Relaxed structures: C2/m CuAl(10-1) on Fm-3m NiSi2(110)

3 cells of CuAl(10-1) on 6 of NiSi2(110), with [111] along [001]; the film is strained by +4.2% and −1.5% in the plane and −0.6% along its normal. The learned potential PET-MAD placed the film on the substrate, for up to three pairs of terminations. DFT then relaxed up to 6 Å on each side of the interface, with the rest of the substrate held and the rest of the film rigid, and the same atoms of each slab alone.

The interface (60 Al, 60 Cu, 42 Ni and 84 Si atoms), relaxed in r2SCAN+rVV10:
246
Lattice="0 10.7491 0 -11.4011 -5.3745 0 0 0 40.32" pbc="T T F"
Si -9.497 -3.946 7.325
Si -9.496 -1.422 7.323
Si -5.696 -1.422 7.323
Si -9.497 1.429 7.325
Si -5.696 1.429 7.325
Si -1.896 1.429 7.325
Si -9.496 3.952 7.323
Si -5.696 3.952 7.323
Si -1.895 3.952 7.323
Si -5.696 6.804 7.325
Si -1.896 6.804 7.325
Si -1.895 9.327 7.323
Ni -11.398 -5.37 7.435
Ni -11.398 0.004 7.435
Ni -7.597 0.004 7.435
Ni -3.797 0.004 7.435
Ni -7.597 5.379 7.435
Ni -3.797 5.379 7.435
Si -11.399 -4.021 9.222
Si -11.4 -1.348 9.221
Si -7.599 -1.348 9.221
Si -3.799 -1.348 9.221
Si -11.399 1.353 9.222
Si -7.598 1.353 9.222
Si -3.798 1.353 9.222
Si -11.4 4.027 9.221
Si -7.599 4.027 9.221
Si -3.799 4.027 9.221
Si -7.598 6.728 9.222
Si -3.798 6.728 9.222
Ni -9.499 -2.685 9.374
Ni -5.699 -2.685 9.374
Ni -9.499 2.69 9.374
Ni -5.699 2.69 9.374
Ni -1.899 2.69 9.374
Ni -1.899 8.064 9.374
Si -9.5 -4.045 11.172
Si -9.501 -1.328 11.173
Si -5.701 -1.328 11.173
Ni -7.601 0.001 11.165
Ni -3.801 0.001 11.165
Ni 0 0.001 11.165
Si -9.5 1.33 11.172
Si -5.7 1.33 11.172
Si -1.899 1.33 11.172
Si -9.501 4.046 11.173
Si -5.701 4.046 11.173
Si -1.9 4.046 11.173
Ni -7.601 5.376 11.165
Ni -3.801 5.376 11.165
Ni 0 5.376 11.165
Si -5.7 6.704 11.172
Si -1.899 6.704 11.172
Si -1.9 9.421 11.173
Ni -9.501 -2.687 13.051
Ni -5.701 -2.687 13.051
Si -7.601 -1.344 13.051
Si -3.8 -1.344 13.051
Si -7.601 1.344 13.051
Si -3.8 1.344 13.051
Si 0 1.344 13.051
Ni -9.501 2.687 13.051
Ni -5.701 2.687 13.051
Ni -1.9 2.687 13.051
Si -7.601 4.031 13.051
Si -3.8 4.031 13.051
Si 0 4.031 13.051
Si -7.601 6.718 13.051
Si -3.8 6.718 13.051
Si 0 6.718 13.051
Ni -1.9 8.062 13.051
Si 0 9.405 13.051
Si -9.495 -4.031 14.949
Ni -7.63 -0.019 14.936
Ni -3.798 -0.001 14.917
Si -1.893 1.318 14.921
Si -1.894 4.049 14.919
Ni -11.375 5.356 14.915
Ni -7.595 5.378 14.928
Ni -3.822 5.378 14.886
Ni -0.011 5.404 14.929
Si -9.518 -1.351 14.963
Si -5.705 -1.327 14.964
Si -5.726 1.312 14.959
Si -9.499 1.35 14.991
Si -9.493 3.991 15.007
Si -5.722 4.001 14.961
Si -1.911 6.742 14.968
Si -5.709 6.759 14.974
Si -1.895 9.418 14.957
Ni -1.871 2.68 16.738
Si -3.83 3.963 16.709
Si -3.822 6.824 16.73
Si -11.393 -4.106 16.836
Ni -9.533 -2.705 16.835
Si -3.787 1.356 16.831
Ni -5.741 2.604 16.834
Si -7.62 3.986 16.83
Si -0.008 4.071 16.835
Si -7.574 6.738 16.835
Ni -1.92 8.117 16.824
Ni -5.709 -2.595 16.867
Si -7.635 -1.331 16.91
Si -3.804 -1.253 16.924
Si -7.631 1.253 16.95
Ni -9.5 2.623 16.915
Si -11.391 3.988 16.851
Si -0.04 6.711 16.915
Ni -3.84 5.41 18.399
Si -5.658 4.056 18.616
Si -1.995 4.06 18.604
Ni -7.558 5.344 18.622
Si -9.54 -4.086 18.704
Ni -3.719 0.172 18.721
Si -1.733 1.377 18.669
Ni -11.364 5.241 18.697
Ni -0.092 5.366 18.744
Si -9.578 -1.427 18.797
Ni -7.658 -0.095 18.807
Si -5.639 6.774 18.765
Si -2.006 6.767 18.762
Si -5.609 -1.235 18.944
Si -9.55 1.313 19.026
Si -5.788 1.397 18.993
Si -9.445 3.907 18.958
Si -1.969 9.364 18.97
Al -0.278 3.22 20.218
Al -3.819 4.409 20.442
Al -7.761 6.795 20.44
Al -3.033 1.832 20.743
Al -7.024 3.991 20.697
Cu -0.304 8.965 20.7
Cu -7.783 1.447 20.785
Al -10.67 -4.823 20.904
Cu -4.026 -0.644 20.946
Al -1.146 6.177 21.126
Al -5.115 7.873 21.149
Al -8.72 -1.035 21.199
Al -5.51 1.546 21.803
Al -9.384 3.372 21.758
Cu -2.581 8.232 21.834
Cu -10.164 1.121 21.861
Cu -6.388 -0.661 21.979
Al -1.758 -0.267 22.141
Cu -3.554 6.029 22.192
Cu -11.113 -1.073 22.257
Cu -0.812 1.981 22.279
Cu -7.353 -2.838 22.369
Cu -8.446 5.513 22.393
Cu -4.639 3.668 22.492
Al -2.148 4.045 22.874
Al -5.987 5.805 22.874
Al -9.77 -3.115 22.96
Cu -7.061 3.372 23.107
Cu -3.195 1.616 23.229
Cu -10.849 5.178 23.221
Al -0.349 8.16 23.182
Al -7.974 1.019 23.29
Al -4.225 -0.726 23.374
Al -6.803 -1.426 24.239
Al -10.579 0.355 24.182
Al -2.96 7.485 24.152
Cu -0.209 3.3 24.437
Cu -3.996 5.103 24.443
Cu -7.807 6.853 24.473
Al -1.245 0.86 24.719
Al -5.073 2.586 24.698
Al -8.859 4.389 24.668
Cu -6.421 4.724 25.325
Cu -10.223 -4.229 25.36
Cu -2.632 2.959 25.361
Al -9.31 -2.035 25.511
Cu -3.611 0.655 25.504
Cu -7.429 2.438 25.451
Cu -11.215 4.227 25.478
Al -1.691 5.148 25.453
Al -5.497 6.922 25.456
Cu -4.58 -1.649 25.62
Cu -8.4 0.164 25.599
Cu -0.781 7.339 25.572
Al -5.983 0.447 26.288
Al -9.783 2.239 26.288
Al -2.182 9.405 26.288
Cu -7.005 -1.973 26.596
Cu -10.805 -0.181 26.596
Cu -3.204 6.985 26.596
Al -0.395 2.805 26.801
Al -4.195 4.597 26.801
Al -7.995 6.388 26.801
Al -3.028 2.068 27.572
Al -6.829 3.859 27.572
Al -10.629 5.651 27.572
Cu -4.023 -0.32 27.776
Cu -7.823 1.471 27.776
Cu -0.222 8.637 27.776
Al -8.846 -0.949 28.086
Al -1.245 6.217 28.086
Al -5.045 8.008 28.086
Cu -6.426 -0.64 28.644
Cu -10.227 1.151 28.644
Cu -2.626 8.317 28.644
Cu -7.433 -2.962 28.832
Cu -11.234 -1.17 28.832
Cu -3.633 5.996 28.832
Al -1.733 -0.259 28.945
Al -5.533 1.532 28.945
Al -9.334 3.324 28.945
Cu -0.808 1.936 29.065
Cu -4.608 3.728 29.065
Cu -8.408 5.519 29.065
Al -9.771 -3.079 29.701
Al -2.171 4.087 29.701
Al -5.971 5.879 29.701
Cu -3.233 1.567 29.879
Cu -7.033 3.359 29.879
Cu -10.834 5.15 29.879
Al -4.251 -0.821 30.17
Al -8.052 0.971 30.17
Al -0.451 8.137 30.17
Al -6.922 -1.615 30.81
Al -10.722 0.177 30.81
Al -3.121 7.343 30.81
Cu -0.243 3.274 31.306
Cu -4.043 5.065 31.306
Cu -7.843 6.857 31.306
Al -1.246 0.913 31.549
Al -5.046 2.704 31.549
Al -8.847 4.496 31.549
Cu -10.261 -4.239 31.862
Cu -2.66 2.927 31.862
Cu -6.46 4.718 31.862
Cu -3.655 0.624 32.129
Cu -7.455 2.415 32.129
Cu -11.256 4.207 32.129
Cu -4.653 -1.664 32.397
Cu -8.454 0.127 32.397
Cu -0.853 7.293 32.397
Al -9.401 -2.094 32.467
Al -1.8 5.072 32.467
Al -5.601 6.863 32.467
Al -6.045 0.391 32.63
Al -9.845 2.182 32.63
Al -2.245 9.348 32.63
Cu -7.036 -1.91 33.132
Cu -10.837 -0.119 33.132
Cu -3.236 7.047 33.132

The strained slab of C2/m CuAl(10-1) alone (60 Al and 60 Cu atoms), relaxed in r2SCAN+rVV10:
120
Lattice="0 10.7491 0 -11.4011 -5.3745 0 0 0 25.92" pbc="T T F"
Al -0.201 2.699 6.519
Al -2.383 4.411 6.611
Al -7.451 6.224 6.564
Al -6.652 3.75 6.934
Al -10.502 5.679 7.006
Al -2.983 1.927 7.057
Cu -4.011 -0.343 7.37
Cu -7.785 1.484 7.369
Cu -0.155 8.751 7.399
Al -1.143 6.432 7.705
Al -8.843 -0.834 7.809
Al -5.026 8.082 7.793
Al -9.19 3.412 7.853
Al -1.658 -0.195 8.004
Al -5.452 1.559 8.055
Cu -6.425 -0.607 8.225
Cu -2.615 8.377 8.241
Cu -10.186 1.249 8.26
Cu -4.479 3.742 8.332
Cu -3.539 6.053 8.325
Cu -7.415 -2.886 8.378
Cu -11.258 -1.066 8.358
Cu -8.467 5.536 8.712
Cu -0.846 1.929 8.762
Al -9.816 -3.112 9.11
Al -5.97 5.761 9.054
Al -2.187 4.009 9.285
Cu -7.011 3.433 9.448
Cu -3.244 1.606 9.537
Cu -10.848 5.227 9.501
Al -4.133 -0.725 9.742
Al -7.944 1.102 9.728
Al -0.316 8.255 9.742
Al -6.809 -1.49 10.432
Al -10.631 0.313 10.428
Al -2.989 7.424 10.418
Cu -4.057 5.052 10.638
Cu -0.198 3.319 10.721
Cu -7.819 6.892 10.689
Al -5.077 2.619 10.896
Al -1.287 0.811 10.999
Al -8.882 4.393 10.951
Cu -10.246 -4.203 11.607
Cu -2.649 2.957 11.626
Cu -6.447 4.745 11.595
Al -5.512 6.916 11.703
Al -9.312 -2.027 11.75
Cu -3.641 0.664 11.802
Cu -7.425 2.464 11.773
Cu -11.228 4.254 11.795
Al -1.738 5.146 11.775
Cu -8.416 0.158 11.932
Cu -0.822 7.322 11.945
Cu -4.627 -1.646 11.951
Al -6.007 0.454 12.553
Al -9.807 2.245 12.553
Al -2.207 9.412 12.553
Cu -7.029 -1.966 12.862
Cu -10.829 -0.174 12.862
Cu -3.228 6.992 12.862
Al -0.419 2.812 13.066
Al -4.219 4.604 13.066
Al -8.02 6.395 13.066
Al -3.053 2.075 13.838
Al -6.853 3.866 13.838
Al -10.653 5.658 13.838
Cu -4.047 -0.313 14.041
Cu -7.847 1.478 14.041
Cu -0.247 8.644 14.041
Al -8.87 -0.942 14.352
Al -1.269 6.224 14.352
Al -5.07 8.015 14.352
Cu -6.451 -0.633 14.909
Cu -10.251 1.158 14.909
Cu -2.65 8.324 14.909
Cu -7.457 -2.955 15.097
Cu -11.258 -1.163 15.097
Cu -3.657 6.003 15.097
Al -1.757 -0.253 15.21
Al -5.558 1.539 15.21
Al -9.358 3.33 15.21
Cu -0.832 1.943 15.331
Cu -4.632 3.735 15.331
Cu -8.433 5.526 15.331
Al -9.796 -3.072 15.966
Al -2.195 4.094 15.966
Al -5.995 5.886 15.966
Cu -3.257 1.574 16.144
Cu -7.058 3.365 16.144
Cu -10.858 5.157 16.144
Al -4.276 -0.814 16.435
Al -8.076 0.977 16.435
Al -0.475 8.144 16.435
Al -6.946 -1.608 17.075
Al -10.746 0.184 17.075
Al -3.146 7.35 17.075
Cu -0.267 3.281 17.572
Cu -4.067 5.072 17.572
Cu -7.868 6.864 17.572
Al -1.27 0.92 17.815
Al -5.071 2.711 17.815
Al -8.871 4.503 17.815
Cu -10.285 -4.233 18.127
Cu -2.684 2.933 18.127
Cu -6.484 4.725 18.127
Cu -3.679 0.631 18.394
Cu -7.48 2.422 18.394
Cu -11.28 4.214 18.394
Al -9.426 -2.087 18.732
Cu -4.678 -1.657 18.663
Cu -8.478 0.134 18.663
Al -1.825 5.079 18.732
Al -5.625 6.87 18.732
Cu -0.877 7.3 18.663
Al -6.069 0.398 18.895
Al -9.87 2.189 18.895
Al -2.269 9.355 18.895
Cu -7.061 -1.903 19.398
Cu -10.861 -0.112 19.398
Cu -3.26 7.054 19.398

The interface (60 Al, 60 Cu, 42 Ni and 84 Si atoms), relaxed in r2SCAN+rVV10:
246
Lattice="0 10.7491 0 -11.4011 -5.3745 0 0 0 40.32" pbc="T T F"
Si -9.497 -3.946 7.302
Si -9.496 -1.422 7.3
Si -5.696 -1.422 7.3
Si -9.497 1.429 7.302
Si -5.696 1.429 7.302
Si -1.896 1.429 7.302
Si -9.496 3.952 7.3
Si -5.696 3.952 7.3
Si -1.895 3.952 7.3
Si -5.696 6.804 7.302
Si -1.896 6.804 7.302
Si -1.895 9.327 7.3
Ni -11.398 -5.37 7.412
Ni -11.398 0.004 7.412
Ni -7.597 0.004 7.412
Ni -3.797 0.004 7.412
Ni -7.597 5.379 7.412
Ni -3.797 5.379 7.412
Si -11.399 -4.021 9.199
Si -11.4 -1.348 9.198
Si -7.599 -1.348 9.198
Si -3.799 -1.348 9.198
Si -11.399 1.353 9.199
Si -7.598 1.353 9.199
Si -3.798 1.353 9.199
Si -11.4 4.027 9.198
Si -7.599 4.027 9.198
Si -3.799 4.027 9.198
Si -7.598 6.728 9.199
Si -3.798 6.728 9.199
Ni -9.499 -2.685 9.35
Ni -5.699 -2.685 9.35
Ni -9.499 2.69 9.35
Ni -5.699 2.69 9.35
Ni -1.899 2.69 9.35
Ni -1.899 8.064 9.35
Si -9.5 -4.045 11.148
Ni -7.601 0.001 11.142
Ni -3.801 0.001 11.142
Ni 0 0.001 11.142
Si -9.5 1.33 11.148
Si -5.7 1.33 11.148
Si -1.899 1.33 11.148
Ni -7.601 5.376 11.142
Ni -3.801 5.376 11.142
Ni 0 5.376 11.142
Si -5.7 6.704 11.148
Si -1.899 6.704 11.148
Si -9.501 -1.328 11.15
Si -5.701 -1.328 11.15
Si -9.501 4.046 11.15
Si -5.701 4.046 11.15
Si -1.9 4.046 11.15
Si -1.9 9.421 11.15
Ni -9.501 -2.687 13.027
Ni -5.701 -2.687 13.027
Si -7.601 -1.344 13.027
Si -3.8 -1.344 13.027
Si -7.601 1.344 13.027
Si -3.8 1.344 13.027
Si 0 1.344 13.027
Ni -9.501 2.687 13.027
Ni -5.701 2.687 13.027
Ni -1.9 2.687 13.027
Si -7.601 4.031 13.027
Si -3.8 4.031 13.027
Si 0 4.031 13.027
Si -7.601 6.718 13.027
Si -3.8 6.718 13.027
Si 0 6.718 13.027
Ni -1.9 8.062 13.027
Si 0 9.405 13.027
Si -9.506 -4.046 14.902
Si -9.506 -1.322 14.902
Si -5.701 -1.31 14.9
Ni -7.619 0.011 14.92
Ni -3.772 -0.005 14.911
Si -5.697 1.305 14.893
Si -1.888 1.34 14.916
Si -5.697 4.013 14.915
Si -1.891 4.046 14.904
Ni -11.398 5.348 14.917
Ni -7.588 5.365 14.902
Ni -3.804 5.38 14.901
Ni -0.007 5.406 14.913
Si -5.694 6.723 14.903
Si -9.505 1.372 14.977
Si -9.498 4.016 14.971
Si -1.902 6.743 14.968
Si -1.9 9.379 14.965
Ni -9.494 -2.673 16.713
Ni -5.704 -2.642 16.705
Ni -5.673 2.599 16.725
Si -11.343 -1.293 16.835
Si -0.011 1.342 16.821
Ni -1.874 2.708 16.75
Si -7.569 4.007 16.803
Si -3.809 4.007 16.77
Si -7.576 6.738 16.782
Si -3.809 6.734 16.814
Si -7.6 -1.332 16.876
Si -3.813 -1.315 16.891
Si -7.625 1.296 16.912
Si -3.77 1.305 16.861
Si -11.379 1.389 16.879
Ni -9.471 2.707 16.888
Ni -1.929 8.063 16.871
Si -0.019 9.398 16.893
Si -9.491 -4.138 18.486
Si -1.859 4.264 18.467
Si -5.727 3.904 18.567
Ni -7.584 5.385 18.597
Ni -3.895 5.352 18.594
Si -5.689 6.855 18.601
Ni -3.878 0 18.744
Ni -0.075 0.015 18.694
Ni -11.349 0.07 18.688
Si -1.945 1.404 18.725
Si -9.525 -1.405 18.77
Ni -7.619 -0.065 18.752
Si -5.776 1.353 18.752
Si -5.732 -1.448 18.881
Si -9.476 4.016 18.855
Si -1.962 6.759 18.91
Si -1.983 9.366 18.883
Si -9.471 1.355 18.975
Cu -2.341 3.209 20.299
Cu -9.755 -3.124 20.425
Cu -5.798 5.373 20.362
Al -6.951 2.993 20.639
Al -0.065 3.939 20.724
Al -7.334 7.272 20.724
Al -10.745 4.84 20.944
Al -3.231 1.131 20.991
Cu -0.681 1.492 20.97
Cu -9.344 2.787 21.031
Al -3.449 5.479 21.017
Cu -5.613 0.959 21.136
Cu -8.265 5.074 21.098
Cu -2.575 7.674 21.113
Cu -6.626 -1.277 21.167
Cu -1.737 -0.818 21.236
Cu -10.436 0.621 21.21
Cu -4.59 3.317 21.166
Al -4.211 -1.223 21.857
Al -8.008 0.712 21.859
Cu -5.112 7.242 22.14
Al -0.315 7.949 22.05
Cu -8.971 -1.594 22.184
Cu -1.312 5.612 22.271
Al -9.722 -3.991 22.604
Al -2.282 3.295 22.618
Al -6.076 4.946 22.63
Al -1.11 0.626 23.231
Al -4.986 2.36 23.279
Al -8.747 4.159 23.253
Cu -5.997 -0.039 23.391
Cu -9.741 1.81 23.429
Cu -2.182 8.96 23.47
Al -6.98 -2.436 23.594
Al -10.794 -0.613 23.624
Al -3.192 6.557 23.677
Cu -4.584 -2.099 24.392
Cu -8.382 -0.324 24.37
Cu -0.754 6.872 24.421
Al -3.667 0.082 24.451
Al -7.449 1.844 24.515
Cu -9.34 -2.572 24.561
Al -11.256 3.678 24.554
Cu -1.737 4.604 24.6
Cu -5.541 6.38 24.56
Cu -2.748 2.251 24.72
Cu -10.337 5.854 24.744
Cu -6.559 4.033 24.768
Al -0.316 2.593 25.326
Al -4.124 4.381 25.334
Al -7.913 6.183 25.33
Cu -1.353 0.16 25.656
Cu -5.154 1.952 25.656
Cu -8.954 3.744 25.656
Al -6.144 -0.436 25.861
Al -9.945 1.356 25.861
Al -2.344 8.522 25.861
Al -8.778 -1.173 26.632
Al -1.177 5.993 26.632
Al -4.978 7.784 26.632
Cu -9.772 -3.561 26.836
Cu -2.172 3.605 26.836
Cu -5.972 5.396 26.836
Al -3.195 1.184 27.146
Al -6.995 2.975 27.146
Al -10.795 4.767 27.146
Cu -0.77 1.496 27.808
Cu -4.571 3.287 27.808
Cu -8.371 5.079 27.808
Al -7.476 -3.498 27.946
Al -11.276 -1.707 27.946
Cu -1.771 -0.81 27.908
Cu -5.571 0.981 27.908
Cu -9.371 2.772 27.908
Al -3.675 5.459 27.946
Cu -6.557 -1.318 28.102
Cu -10.358 0.474 28.102
Cu -2.757 7.64 28.102
Al -4.114 -0.95 28.722
Al -7.915 0.842 28.722
Al -0.314 8.008 28.722
Cu -8.985 -1.698 28.968
Cu -1.384 5.468 28.968
Cu -5.184 7.26 28.968
Al -9.987 -4.051 29.258
Al -2.386 3.115 29.258
Al -6.187 4.906 29.258
Al -1.275 0.545 29.966
Al -5.075 2.336 29.966
Al -8.876 4.128 29.966
Cu -5.984 0.009 30.225
Cu -9.784 1.801 30.225
Cu -2.184 8.967 30.225
Al -7.029 -2.41 30.572
Al -10.829 -0.619 30.572
Al -3.228 6.547 30.572
Cu -4.598 -2.093 30.928
Cu -8.398 -0.301 30.928
Cu -0.797 6.865 30.928
Cu -9.417 -2.651 31.306
Cu -1.816 4.516 31.306
Cu -5.617 6.307 31.306
Cu -2.817 2.217 31.467
Cu -6.617 4.009 31.467
Cu -10.418 5.801 31.467
Al -3.77 0.02 31.671
Al -7.571 1.812 31.671
Al -11.371 3.603 31.671
Al -0.405 2.481 31.891
Al -4.205 4.273 31.891
Al -8.005 6.064 31.891
Cu -1.43 0.098 32.31
Cu -5.23 1.889 32.31
Cu -9.031 3.681 32.31
Al -6.313 -0.442 32.711
Al -10.113 1.35 32.711
Al -2.512 8.516 32.711
Al -8.994 -1.087 33.154
Al -1.393 6.079 33.154
Al -5.194 7.87 33.154

The strained slab of C2/m CuAl(10-1) alone (60 Al and 60 Cu atoms), relaxed in r2SCAN+rVV10:
120
Lattice="0 10.7491 0 -11.4011 -5.3745 0 0 0 25.92" pbc="T T F"
Cu -9.73 -3.6 6.539
Cu -2.129 3.563 6.537
Cu -5.93 5.354 6.537
Al -3.128 1.253 6.948
Al -10.728 4.837 6.949
Al -6.928 3.045 6.951
Al -7.376 -3.457 7.212
Al -11.179 -1.666 7.217
Al -3.576 5.501 7.212
Cu -0.72 1.51 7.252
Cu -4.52 3.303 7.255
Cu -8.321 5.095 7.255
Cu -1.716 -0.756 7.494
Cu -5.516 1.035 7.493
Cu -9.317 2.827 7.493
Cu -6.513 -1.282 7.78
Cu -10.313 0.509 7.781
Cu -2.713 7.676 7.781
Al -4.121 -1.043 8.099
Al -7.921 0.748 8.1
Al -0.321 7.914 8.098
Cu -8.925 -1.624 8.329
Cu -1.324 5.543 8.33
Cu -5.124 7.335 8.33
Al -9.835 -3.931 8.832
Al -2.246 3.242 8.831
Al -6.038 5.031 8.831
Al -1.115 0.68 9.488
Al -4.918 2.467 9.489
Al -8.713 4.257 9.488
Cu -5.937 0.087 9.747
Cu -9.737 1.879 9.748
Cu -2.136 9.046 9.748
Al -6.997 -2.436 9.941
Al -10.797 -0.643 9.944
Al -3.196 6.522 9.942
Cu -4.568 -2.087 10.59
Cu -8.368 -0.296 10.589
Cu -0.768 6.872 10.59
Al -3.638 0.116 10.698
Al -7.438 1.906 10.7
Al -11.238 3.7 10.695
Cu -9.342 -2.552 10.818
Cu -1.741 4.615 10.818
Cu -5.541 6.406 10.819
Cu -10.346 -4.872 11.005
Cu -2.745 2.294 11.005
Cu -6.545 4.085 11.004
Al -0.322 2.607 11.564
Al -4.122 4.398 11.563
Al -7.922 6.189 11.563
Cu -1.356 0.171 11.887
Cu -5.157 1.963 11.887
Cu -8.957 3.755 11.887
Al -6.148 -0.425 12.091
Al -9.948 1.367 12.091
Al -2.347 8.533 12.091
Al -8.781 -1.163 12.862
Al -1.181 6.004 12.862
Al -4.981 7.795 12.862
Cu -9.776 -3.55 13.066
Cu -2.175 3.615 13.066
Cu -5.975 5.407 13.066
Al -3.198 1.195 13.377
Al -6.998 2.986 13.377
Al -10.799 4.778 13.377
Cu -0.774 1.507 14.038
Cu -4.574 3.298 14.038
Cu -8.375 5.09 14.038
Cu -1.774 -0.8 14.138
Cu -5.574 0.992 14.138
Cu -9.375 2.783 14.138
Al -7.479 -3.487 14.176
Al -11.28 -1.696 14.176
Al -3.679 5.47 14.176
Cu -6.561 -1.307 14.332
Cu -10.361 0.485 14.332
Cu -2.76 7.651 14.332
Al -4.117 -0.939 14.952
Al -7.918 0.853 14.952
Al -0.317 8.019 14.952
Cu -8.988 -1.687 15.198
Cu -1.387 5.479 15.198
Cu -5.188 7.27 15.198
Al -9.991 -4.041 15.488
Al -2.39 3.125 15.488
Al -6.19 4.917 15.488
Al -1.278 0.555 16.197
Al -5.078 2.347 16.197
Al -8.879 4.138 16.197
Cu -5.987 0.02 16.455
Cu -9.788 1.812 16.455
Cu -2.187 8.978 16.455
Al -7.032 -2.399 16.802
Al -10.832 -0.608 16.802
Al -3.232 6.558 16.802
Cu -4.601 -2.082 17.159
Cu -8.402 -0.29 17.159
Cu -0.801 6.876 17.159
Cu -9.42 -2.64 17.537
Cu -1.819 4.527 17.537
Cu -5.62 6.318 17.537
Cu -2.82 2.228 17.698
Cu -6.621 4.02 17.698
Cu -10.421 5.811 17.698
Al -3.773 0.031 17.901
Al -7.574 1.822 17.901
Al -11.374 3.614 17.901
Al -0.408 2.492 18.121
Al -4.208 4.284 18.121
Al -8.009 6.075 18.121
Cu -1.433 0.109 18.541
Cu -5.234 1.9 18.541
Cu -9.034 3.692 18.541
Al -6.316 -0.431 18.941
Al -10.116 1.361 18.941
Al -2.515 8.527 18.941
Al -8.998 -1.076 19.384
Al -1.397 6.09 19.384
Al -5.197 7.881 19.384
